Relaxed structures from a DFT study of Tc on Si's site in SiC (P63mc)

They can include metastable forms and reference structures, such as a clean host or a free molecule. Learned potentials proposed many of the starting structures, and made any amorphous part.

A periodic cell (C200Si199Tc, net moment 1 μB), relaxed in DD-r2SCAN (15.1% exact exchange):
400
Lattice="15.3472 0 0 -7.6736 13.2911 0 0 0 20.0951" pbc="T T T"
Si 0 0 0
Si 3.069 0 0
Si 6.138 0 -0.001
Si 9.208 0.001 -0.002
Si 12.277 0.001 -0.001
Si -1.536 2.659 0
Si 1.534 2.659 0
Si 4.604 2.658 0
Si 7.674 2.659 -0.001
Si 10.743 2.659 -0.001
Si -3.07 5.317 -0.001
Si -0.001 5.317 -0.001
Si 3.069 5.317 -0.002
Si 6.139 5.317 -0.001
Si 9.208 5.317 -0.001
Si -4.604 7.974 -0.001
Si -1.535 7.975 -0.002
Si 1.534 7.975 -0.001
Si 4.604 7.975 -0.001
Si 7.673 7.974 -0.001
Si -6.139 10.633 0
Si -3.07 10.633 -0.001
Si 3.069 10.633 -0.001
Si 6.138 10.633 -0.002
C 0 0 1.885
C 3.069 0 1.884
C 6.139 0 1.884
C 9.209 0 1.882
C 12.277 0 1.883
C -1.535 2.659 1.884
C 1.535 2.658 1.885
C 4.604 2.658 1.884
C 7.674 2.658 1.883
C 10.743 2.658 1.883
C -3.07 5.316 1.883
C 0 5.317 1.883
C 3.069 5.317 1.882
C 6.139 5.317 1.882
C 9.208 5.316 1.883
C -4.604 7.974 1.883
C -1.535 7.974 1.882
C 1.535 7.975 1.882
C 4.604 7.975 1.883
C 7.674 7.974 1.882
C -6.139 10.633 1.884
C -3.069 10.633 1.884
C 0.001 10.632 1.88
C 3.07 10.633 1.882
C 6.138 10.633 1.882
Si -0.001 1.773 2.511
Si 3.069 1.771 2.513
Si 6.14 1.772 2.51
Si 9.209 1.772 2.511
Si 12.278 1.772 2.512
Si -1.535 4.431 2.512
Si 1.535 4.432 2.51
Si 4.604 4.432 2.509
Si 7.674 4.43 2.511
Si 10.743 4.43 2.512
Si -3.069 7.088 2.511
Si 0.001 7.089 2.51
Si 3.07 7.089 2.511
Si 6.139 7.089 2.51
Si 9.208 7.088 2.511
Si -4.604 9.746 2.51
Si -1.533 9.746 2.508
Si 1.535 9.746 2.51
Si 4.604 9.747 2.511
Si 7.672 9.746 2.509
Si -6.138 12.406 2.513
Si -3.07 12.406 2.513
Si 0.002 12.404 2.508
Si 3.07 12.405 2.51
Si 6.138 12.404 2.51
C -0.001 1.773 4.401
C 3.07 1.771 4.406
C 6.14 1.772 4.399
C 9.209 1.772 4.401
C 12.278 1.772 4.402
C -1.534 4.43 4.402
C 1.535 4.433 4.399
C 4.604 4.434 4.397
C 7.674 4.43 4.401
C 10.743 4.43 4.402
C -3.069 7.088 4.401
C 0.002 7.088 4.4
C 3.07 7.089 4.401
C 6.139 7.089 4.4
C 9.209 7.088 4.401
C -4.604 9.746 4.399
C -1.53 9.745 4.396
C 1.536 9.746 4.4
C 4.604 9.746 4.401
C 7.671 9.745 4.397
C -6.138 12.406 4.406
C -3.07 12.405 4.406
C 0.004 12.402 4.396
C 3.07 12.404 4.4
C 6.137 12.403 4.399
Si 3.07 0 5.033
Si 12.277 -0.001 5.021
Si 15.343 -0.001 5.018
Si -1.535 2.658 5.023
Si 1.534 2.662 5.018
Si 4.606 2.664 5.015
Si 7.674 2.658 5.022
Si 10.743 2.658 5.023
Si -3.069 5.316 5.023
Si 0.001 5.318 5.021
Si 3.07 5.318 5.021
Si 6.139 5.318 5.02
Si 9.209 5.316 5.022
Si -4.604 7.974 5.022
Si -1.532 7.974 5.02
Si 1.536 7.974 5.022
Si 4.605 7.974 5.022
Si 7.673 7.974 5.02
Si -3.064 10.628 5.015
Si 0.003 10.631 5.02
Si 3.07 10.632 5.022
Si 6.138 10.632 5.021
Si 9.205 10.629 5.015
Si -1.528 13.289 5.015
Si 1.537 13.29 5.02
C -1.535 2.659 6.908
C 1.533 2.667 6.899
C 4.607 2.669 6.893
C 7.675 2.658 6.907
C 10.743 2.658 6.907
C -3.069 5.317 6.907
C 0.001 5.319 6.905
C 3.07 5.317 6.906
C 6.14 5.319 6.904
C 9.209 5.316 6.907
C -4.603 7.974 6.907
C -1.53 7.972 6.903
C 1.537 7.974 6.906
C 4.605 7.974 6.906
C 7.672 7.973 6.904
C -3.058 10.623 6.892
C 0.003 10.631 6.905
C 3.071 10.632 6.906
C 6.139 10.632 6.906
C 9.2 10.625 6.893
C -4.601 13.29 6.945
C -1.52 13.286 6.892
C 1.539 13.289 6.903
C 4.603 13.289 6.905
C 7.665 13.289 6.899
Si 1.509 0.901 7.522
Si 4.639 0.903 7.514
Si 7.682 0.884 7.533
Si 10.744 0.885 7.535
Si 13.806 0.886 7.536
Si 3.071 3.544 7.533
Si 6.142 3.549 7.533
Si 9.209 3.544 7.536
Si 12.277 3.545 7.536
Si -0.003 3.55 7.536
Si -1.533 6.203 7.535
Si 1.535 6.203 7.535
Si 4.605 6.203 7.535
Si 7.674 6.203 7.534
Si 10.743 6.202 7.536
Si -3.064 8.854 7.533
Si 0.002 8.859 7.534
Si 3.071 8.86 7.535
Si 6.139 8.86 7.535
Si 9.206 8.856 7.533
Si -4.602 11.481 7.514
Si -1.531 11.517 7.532
Si 1.537 11.518 7.534
Si 4.604 11.518 7.535
Si 7.674 11.518 7.533
C 4.724 0.94 9.379
C 7.7 0.886 9.423
C 10.742 0.887 9.425
C 13.784 0.889 9.426
C 1.403 0.962 9.397
C 3.071 3.545 9.425
C 9.21 3.546 9.425
C 12.274 3.547 9.426
C -0.017 3.568 9.426
C 6.149 3.559 9.423
C -1.536 6.203 9.425
C 1.535 6.204 9.426
C 4.605 6.204 9.426
C 7.675 6.202 9.424
C 10.743 6.201 9.425
C -3.056 8.838 9.423
C 9.201 8.844 9.423
C 0.004 8.858 9.425
C 3.071 8.86 9.426
C 6.138 8.859 9.426
C -4.591 11.388 9.379
C -1.527 11.515 9.425
C 1.539 11.517 9.425
C 4.604 11.518 9.426
C 7.674 11.517 9.425
Tc 3.047 0.013 9.949
Si 7.678 2.659 10.046
Si 10.742 2.659 10.047
Si 13.805 2.662 10.048
Si -3.07 5.317 10.047
Si -0.005 5.328 10.05
Si 3.071 5.32 10.048
Si 6.142 5.323 10.048
Si 9.209 5.316 10.046
Si -4.603 7.971 10.046
Si -1.528 7.968 10.048
Si 1.537 7.975 10.048
Si 4.604 7.975 10.047
Si 7.669 7.969 10.048
Si 0.006 10.629 10.047
Si 3.071 10.631 10.048
Si 6.136 10.63 10.048
Si 1.544 13.289 10.048
Si 4.592 13.29 10.05
Si 1.516 2.7 10.058
Si 4.618 2.678 10.053
Si -3.047 10.602 10.055
Si 9.199 10.611 10.053
Si -1.497 13.288 10.055
Si 7.628 13.287 10.058
C 6.142 -0.001 11.936
C 12.273 -0.001 11.934
C -1.536 2.659 11.932
C 1.532 2.668 11.939
C 4.606 2.662 11.934
C 7.673 2.658 11.93
C 10.742 2.658 11.931
C -3.07 5.317 11.931
C -0.001 5.321 11.934
C 3.069 5.318 11.933
C 6.139 5.319 11.932
C 9.208 5.317 11.931
C -4.604 7.975 11.93
C -1.533 7.975 11.933
C 1.535 7.975 11.932
C 4.604 7.975 11.932
C 7.672 7.974 11.932
C -3.067 10.631 11.936
C 0.001 10.632 11.932
C 3.069 10.632 11.932
C 6.137 10.632 11.933
C 9.206 10.629 11.934
C 1.535 13.29 11.933
C 7.664 13.289 11.939
C 3.056 0.008 11.991
Si -0.002 1.773 12.563
Si 3.07 1.782 12.572
Si 6.138 1.772 12.56
Si 9.208 1.772 12.56
Si 12.276 1.772 12.561
Si -1.536 4.432 12.561
Si 1.532 4.437 12.566
Si 4.605 4.434 12.563
Si 7.673 4.431 12.559
Si 10.742 4.431 12.559
Si -3.069 7.089 12.56
Si 0 7.091 12.563
Si 3.069 7.09 12.561
Si 6.138 7.089 12.562
Si 9.208 7.089 12.559
Si -4.604 9.747 12.56
Si -1.533 9.746 12.564
Si 1.535 9.747 12.561
Si 4.603 9.746 12.561
Si 7.671 9.745 12.563
Si -6.147 12.4 12.572
Si -3.072 12.406 12.561
Si 0.001 12.404 12.564
Si 3.067 12.404 12.563
Si 6.132 12.404 12.566
C 7.673 4.431 14.45
C 10.742 4.431 14.45
C 9.208 7.089 14.45
C -0.001 1.773 14.453
C 3.067 1.782 14.463
C 6.137 1.773 14.451
C 9.207 1.772 14.45
C 12.276 1.773 14.451
C -1.536 4.431 14.451
C 1.533 4.435 14.455
C 4.604 4.433 14.452
C -3.07 7.09 14.45
C -0.001 7.09 14.452
C 3.069 7.09 14.451
C 6.138 7.089 14.451
C -4.606 9.748 14.451
C -1.535 9.747 14.453
C 1.534 9.747 14.451
C 4.603 9.747 14.451
C 7.671 9.746 14.452
C -6.149 12.402 14.463
C -3.069 12.405 14.455
C 0 12.405 14.453
C 3.068 12.405 14.452
C 6.134 12.405 14.455
Si 3.066 0.002 15.07
Si 6.138 0.001 15.073
Si 9.207 0 15.072
Si 12.275 0.001 15.073
Si 15.342 0 15.077
Si -1.536 2.659 15.072
Si 1.532 2.662 15.077
Si 4.603 2.661 15.076
Si 7.672 2.659 15.071
Si 10.742 2.659 15.071
Si -3.071 5.317 15.071
Si -0.002 5.319 15.073
Si 3.069 5.318 15.073
Si 6.139 5.317 15.072
Si 9.208 5.317 15.07
Si -4.605 7.976 15.071
Si -1.536 7.976 15.072
Si 1.534 7.976 15.072
Si 4.603 7.975 15.072
Si 7.673 7.975 15.072
Si -3.071 10.634 15.073
Si 0 10.633 15.073
Si 3.068 10.633 15.072
Si 6.137 10.633 15.073
Si 9.205 10.632 15.076
C 3.068 0.001 16.956
C 6.138 0.001 16.957
C 9.207 0.001 16.956
C 12.276 0.001 16.957
C 15.344 0.001 16.96
C -1.536 2.659 16.957
C 1.532 2.66 16.96
C 4.604 2.66 16.959
C 7.673 2.659 16.956
C 10.742 2.659 16.955
C -3.071 5.317 16.955
C -0.002 5.317 16.957
C 3.069 5.317 16.957
C 6.139 5.317 16.956
C 9.208 5.317 16.955
C -4.605 7.975 16.956
C -1.536 7.975 16.956
C 1.534 7.975 16.956
C 4.604 7.975 16.956
C 7.673 7.975 16.956
C -3.071 10.633 16.957
C -0.001 10.633 16.956
C 3.069 10.633 16.956
C 6.138 10.633 16.957
C 9.207 10.632 16.959
Si 1.533 0.887 17.585
Si 4.603 0.887 17.584
Si 7.673 0.887 17.584
Si 10.742 0.887 17.584
Si 13.811 0.887 17.586
Si -0.002 3.545 17.586
Si 3.068 3.545 17.585
Si 6.139 3.545 17.585
Si 9.208 3.545 17.583
Si 12.276 3.545 17.584
Si -1.536 6.203 17.584
Si 1.534 6.203 17.584
Si 4.604 6.203 17.584
Si 7.673 6.203 17.583
Si 10.742 6.203 17.583
Si -3.07 8.861 17.584
Si -0.001 8.861 17.584
Si 3.069 8.861 17.584
Si 6.138 8.861 17.584
Si 9.208 8.861 17.585
Si -4.605 11.52 17.584
Si -1.536 11.52 17.584
Si 1.534 11.52 17.584
Si 4.603 11.52 17.584
Si 7.673 11.519 17.585
C 1.534 0.886 19.475
C 4.603 0.886 19.475
C 7.673 0.886 19.474
C 10.743 0.887 19.474
C 13.812 0.887 19.476
C -0.001 3.545 19.476
C 3.069 3.545 19.475
C 6.139 3.545 19.475
C 9.208 3.545 19.473
C 12.277 3.545 19.474
C -1.536 6.203 19.474
C 1.534 6.203 19.474
C 4.604 6.203 19.474
C 7.674 6.203 19.473
C 10.743 6.203 19.473
C -3.07 8.861 19.474
C 0 8.861 19.473
C 3.069 8.861 19.473
C 6.139 8.861 19.474
C 9.208 8.861 19.475
C -4.605 11.519 19.475
C -1.535 11.519 19.474
C 1.535 11.519 19.473
C 4.604 11.519 19.474
C 7.673 11.519 19.475
Si 0 10.633 20.093

A periodic cell (C200Si199Tc, charge -1), relaxed in DD-r2SCAN (15.1% exact exchange):
400
Lattice="15.3472 0 0 -7.6736 13.2911 0 0 0 20.0951" pbc="T T T"
Si 0.001 0.001 0.002
Si 9.206 0.001 0.002
Si 12.277 0 0.001
Si -1.534 2.66 0.002
Si 1.539 2.662 0.005
Si 7.668 2.662 0.005
Si 10.741 2.66 0.002
Si -3.07 5.318 0
Si -0.003 5.32 -0.001
Si 9.211 5.32 -0.001
Si -4.604 7.975 -0.002
Si -1.536 7.976 -0.002
Si 1.53 7.976 -0.001
Si 4.604 7.969 0.005
Si 7.677 7.976 -0.001
Si -6.138 10.633 0
Si -3.07 10.632 -0.002
Si -0.002 10.632 0
Si 3.068 10.632 0.002
Si 6.139 10.632 0.002
Si -4.604 13.288 -0.001
Si -1.536 13.287 -0.001
C 4.604 2.545 1.84
C 2.97 5.374 1.84
C 6.237 5.374 1.84
C 9.209 0 1.885
C 12.277 0 1.885
C 15.345 0 1.885
C 1.532 2.657 1.886
C 7.675 2.657 1.886
C 10.744 2.658 1.885
C 13.81 2.658 1.885
C -3.07 5.317 1.883
C -0.026 5.32 1.881
C 9.233 5.32 1.881
C -4.602 7.977 1.882
C -1.538 7.977 1.882
C 1.519 7.996 1.881
C 4.604 7.977 1.886
C 7.689 7.996 1.881
C -6.139 10.633 1.883
C -3.07 10.63 1.882
C -0.001 10.633 1.883
C 3.069 10.635 1.885
C 6.138 10.635 1.885
C -4.615 13.268 1.881
C -1.525 13.268 1.881
Si 0.002 1.774 2.512
Si 3.068 1.754 2.506
Si 6.139 1.754 2.506
Si 9.205 1.774 2.512
Si 12.277 1.773 2.512
Si -1.542 4.432 2.512
Si 1.518 4.44 2.506
Si 7.69 4.44 2.506
Si 10.749 4.432 2.512
Si -3.07 7.089 2.51
Si -0.004 7.091 2.51
Si 3.053 7.099 2.506
Si 6.154 7.099 2.506
Si 9.211 7.091 2.51
Si -4.605 9.747 2.51
Si -1.535 9.747 2.51
Si 4.604 9.745 2.512
Si 1.53 9.752 2.512
Si 7.678 9.752 2.512
Si -6.141 12.399 2.512
Si -3.07 12.401 2.51
Si 0.001 12.399 2.512
Si 3.069 12.405 2.512
Si 6.138 12.405 2.512
Tc 4.604 4.431 2.562
C 0 1.773 4.403
C 3.071 1.769 4.403
C 6.137 1.769 4.403
C 9.207 1.773 4.404
C 12.277 1.772 4.403
C -1.537 4.431 4.403
C 1.532 4.434 4.403
C 7.675 4.434 4.403
C 10.744 4.431 4.403
C -3.07 7.089 4.402
C -0.002 7.09 4.402
C 3.065 7.089 4.403
C 6.142 7.089 4.403
C 9.209 7.09 4.402
C -4.605 9.747 4.402
C -1.535 9.747 4.402
C 1.533 9.748 4.403
C 4.604 9.747 4.404
C 7.674 9.748 4.403
C -6.14 12.404 4.403
C -3.07 12.404 4.402
C 0 12.404 4.403
C 3.069 12.405 4.403
C 6.138 12.405 4.403
C 4.604 4.431 4.589
Si 0 0.001 5.022
Si 3.07 0.003 5.021
Si 6.137 0.003 5.021
Si 9.207 0.001 5.022
Si 12.277 0 5.022
Si -1.534 2.659 5.022
Si 1.541 2.662 5.019
Si 4.604 2.662 5.045
Si 7.667 2.662 5.019
Si 10.741 2.659 5.022
Si -3.07 5.316 5.022
Si 0.002 5.316 5.021
Si 3.072 5.315 5.045
Si 6.135 5.315 5.045
Si 9.205 5.316 5.021
Si -4.605 7.975 5.021
Si -1.535 7.975 5.021
Si 1.536 7.973 5.021
Si 4.604 7.968 5.019
Si 7.671 7.973 5.021
Si -6.14 10.633 5.022
Si -3.07 10.634 5.021
Si 0 10.633 5.022
Si 3.069 10.632 5.022
Si 6.138 10.632 5.022
C 0 0 6.908
C 9.208 0 6.908
C 12.277 0 6.908
C 4.604 2.641 6.937
C -1.535 2.659 6.908
C 1.535 2.659 6.908
C 7.672 2.659 6.908
C 10.742 2.659 6.908
C -3.07 5.317 6.908
C -0.003 5.318 6.91
C 3.054 5.326 6.937
C 6.154 5.326 6.937
C 9.21 5.318 6.91
C -4.604 7.975 6.908
C -1.536 7.975 6.908
C 1.532 7.976 6.91
C 4.604 7.974 6.908
C 7.676 7.976 6.91
C -6.139 10.633 6.908
C -3.07 10.633 6.908
C -0.001 10.633 6.908
C 3.069 10.633 6.908
C 6.138 10.633 6.908
C -4.604 13.289 6.91
C -1.536 13.289 6.91
Si 1.536 0.888 7.534
Si 4.604 0.881 7.547
Si 7.671 0.888 7.534
Si 10.742 0.887 7.534
Si 13.813 0.887 7.534
Si 0.001 3.546 7.534
Si 3.071 3.546 7.54
Si 6.137 3.546 7.54
Si 9.206 3.546 7.534
Si 12.277 3.545 7.534
Si -1.536 6.203 7.535
Si 1.529 6.206 7.547
Si 4.604 6.201 7.54
Si 7.678 6.206 7.547
Si 10.743 6.203 7.535
Si -3.07 8.861 7.534
Si 0 8.861 7.535
Si 3.069 8.859 7.534
Si 6.138 8.859 7.534
Si 9.208 8.861 7.535
Si -4.605 11.519 7.535
Si -1.535 11.519 7.535
Si 1.534 11.519 7.534
Si 4.604 11.519 7.534
Si 7.673 11.519 7.534
C 1.535 0.886 9.427
C 4.604 0.88 9.437
C 7.673 0.886 9.427
C 10.743 0.886 9.426
C 13.812 0.886 9.426
C -0.001 3.545 9.427
C 3.068 3.544 9.433
C 6.139 3.544 9.433
C 9.208 3.545 9.427
C 12.277 3.545 9.426
C -1.536 6.203 9.427
C 1.529 6.206 9.437
C 4.604 6.204 9.433
C 7.679 6.206 9.437
C 10.743 6.203 9.427
C -3.07 8.861 9.426
C -0.001 8.862 9.427
C 3.068 8.861 9.427
C 6.139 8.861 9.427
C 9.208 8.862 9.427
C -4.605 11.518 9.427
C -1.535 11.518 9.427
C 1.534 11.519 9.426
C 4.604 11.519 9.426
C 7.673 11.519 9.426
Si 0 0.001 10.046
Si 3.069 -0.001 10.049
Si 6.139 -0.001 10.05
Si 9.207 0.001 10.046
Si 12.277 0 10.046
Si -1.535 2.659 10.046
Si 1.535 2.659 10.048
Si 4.604 2.657 10.048
Si 7.673 2.659 10.048
Si 10.742 2.659 10.046
Si -3.07 5.317 10.046
Si -0.002 5.317 10.049
Si 3.068 5.318 10.048
Si 6.14 5.318 10.048
Si 9.209 5.317 10.05
Si -4.605 7.975 10.046
Si -1.535 7.975 10.046
Si 1.533 7.976 10.049
Si 4.604 7.974 10.048
Si 7.674 7.976 10.049
Si -6.139 10.633 10.046
Si -3.07 10.633 10.046
Si -0.001 10.633 10.046
Si 3.069 10.633 10.046
Si 6.138 10.633 10.046
C -0.001 0 11.931
C 3.068 -0.001 11.933
C 6.14 0 11.933
C 9.208 0 11.931
C 12.277 0 11.931
C -1.536 2.658 11.931
C 1.533 2.658 11.933
C 4.604 2.658 11.934
C 7.674 2.658 11.933
C 10.743 2.658 11.931
C -3.07 5.316 11.931
C -0.002 5.316 11.933
C 3.068 5.317 11.934
C 6.139 5.317 11.934
C 9.209 5.316 11.933
C -4.605 7.975 11.931
C -1.535 7.975 11.931
C 1.534 7.977 11.933
C 4.604 7.976 11.933
C 7.673 7.977 11.933
C -6.14 10.633 11.931
C -3.07 10.633 11.931
C 0 10.633 11.931
C 3.069 10.634 11.931
C 6.138 10.634 11.931
Si -0.001 1.772 12.56
Si 3.069 1.773 12.56
Si 6.139 1.773 12.561
Si 9.208 1.772 12.56
Si 12.277 1.772 12.56
Si -1.536 4.43 12.56
Si 1.534 4.43 12.561
Si 4.604 4.431 12.561
Si 7.673 4.43 12.561
Si 10.743 4.43 12.56
Si -3.07 7.089 12.559
Si -0.001 7.089 12.56
Si 3.069 7.089 12.561
Si 6.138 7.089 12.561
Si 9.208 7.089 12.56
Si -4.605 9.747 12.559
Si -1.535 9.747 12.559
Si 1.535 9.748 12.56
Si 4.604 9.748 12.56
Si 7.673 9.748 12.56
Si -6.14 12.405 12.56
Si -3.07 12.405 12.56
Si 0 12.405 12.56
Si 3.069 12.405 12.56
Si 6.138 12.406 12.56
C -0.001 1.772 14.45
C 3.068 1.772 14.449
C 6.139 1.772 14.449
C 9.209 1.772 14.45
C 12.277 1.772 14.45
C -1.536 4.43 14.448
C 1.534 4.43 14.449
C 4.604 4.431 14.45
C 7.674 4.43 14.449
C 10.744 4.43 14.448
C -3.07 7.089 14.449
C -0.001 7.089 14.449
C 3.069 7.09 14.449
C 6.138 7.09 14.449
C 9.208 7.089 14.449
C -4.605 9.747 14.448
C -1.535 9.747 14.449
C 1.535 9.749 14.448
C 4.604 9.748 14.45
C 7.673 9.749 14.448
C -6.141 12.405 14.448
C -3.07 12.405 14.449
C 0.001 12.405 14.448
C 3.069 12.406 14.45
C 6.138 12.406 14.45
Si -0.001 0 15.072
Si 3.067 0 15.069
Si 6.14 0 15.069
Si 9.208 0 15.072
Si 12.277 0 15.072
Si -1.535 2.658 15.072
Si 1.534 2.658 15.072
Si 4.604 2.659 15.072
Si 7.673 2.658 15.072
Si 10.743 2.658 15.072
Si -3.07 5.316 15.071
Si -0.002 5.316 15.069
Si 3.069 5.317 15.072
Si 6.138 5.317 15.072
Si 9.209 5.316 15.069
Si -4.605 7.975 15.07
Si -1.535 7.975 15.07
Si 1.535 7.977 15.069
Si 4.604 7.975 15.072
Si 7.673 7.977 15.069
Si -6.14 10.634 15.071
Si -3.07 10.633 15.07
Si 0 10.634 15.071
Si 3.069 10.634 15.072
Si 6.138 10.634 15.072
C -0.004 5.316 16.949
C 9.211 5.316 16.949
C 1.534 7.978 16.949
C 7.674 7.978 16.949
C -4.607 13.289 16.949
C -1.533 13.289 16.949
C -0.001 0 16.955
C 9.208 0 16.955
C 12.277 0 16.956
C -1.535 2.658 16.955
C 1.533 2.658 16.953
C 4.604 2.657 16.952
C 7.674 2.658 16.953
C 10.743 2.658 16.955
C -3.07 5.316 16.953
C 3.067 5.318 16.952
C 6.14 5.318 16.952
C -4.604 7.975 16.952
C -1.536 7.975 16.952
C 4.604 7.976 16.953
C -6.14 10.633 16.953
C -3.07 10.633 16.952
C 0 10.633 16.953
C 3.069 10.634 16.955
C 6.138 10.634 16.955
Si 1.535 0.887 17.585
Si 4.604 0.88 17.577
Si 7.672 0.887 17.585
Si 10.742 0.887 17.586
Si 13.812 0.887 17.586
Si 0 3.545 17.585
Si 3.068 3.544 17.585
Si 6.139 3.544 17.585
Si 9.207 3.545 17.585
Si 12.277 3.545 17.585
Si -1.536 6.203 17.583
Si 1.529 6.206 17.577
Si 4.604 6.204 17.585
Si 7.678 6.206 17.577
Si 10.743 6.203 17.583
Si -3.07 8.861 17.583
Si -0.001 8.862 17.583
Si 3.069 8.86 17.585
Si 6.138 8.86 17.585
Si 9.208 8.862 17.583
Si -4.605 11.519 17.583
Si -1.535 11.519 17.583
Si 1.534 11.519 17.585
Si 4.604 11.519 17.586
Si 7.673 11.519 17.585
C 1.535 0.886 19.474
C 4.604 0.869 19.453
C 7.672 0.886 19.474
C 10.742 0.887 19.474
C 13.812 0.887 19.474
C 0 3.545 19.474
C 3.069 3.544 19.469
C 6.139 3.544 19.469
C 9.207 3.545 19.474
C 12.277 3.545 19.474
C -1.539 6.204 19.47
C 1.519 6.212 19.453
C 4.604 6.203 19.469
C 7.688 6.212 19.453
C 10.746 6.204 19.47
C -3.07 8.861 19.471
C -0.003 8.863 19.47
C 3.068 8.861 19.474
C 6.139 8.861 19.474
C 9.211 8.863 19.47
C -4.605 11.516 19.47
C -1.535 11.516 19.47
C 1.534 11.519 19.474
C 4.604 11.519 19.474
C 7.673 11.519 19.474
Si 4.604 2.642 20.086
Si 3.054 5.325 20.086
Si 6.153 5.325 20.086
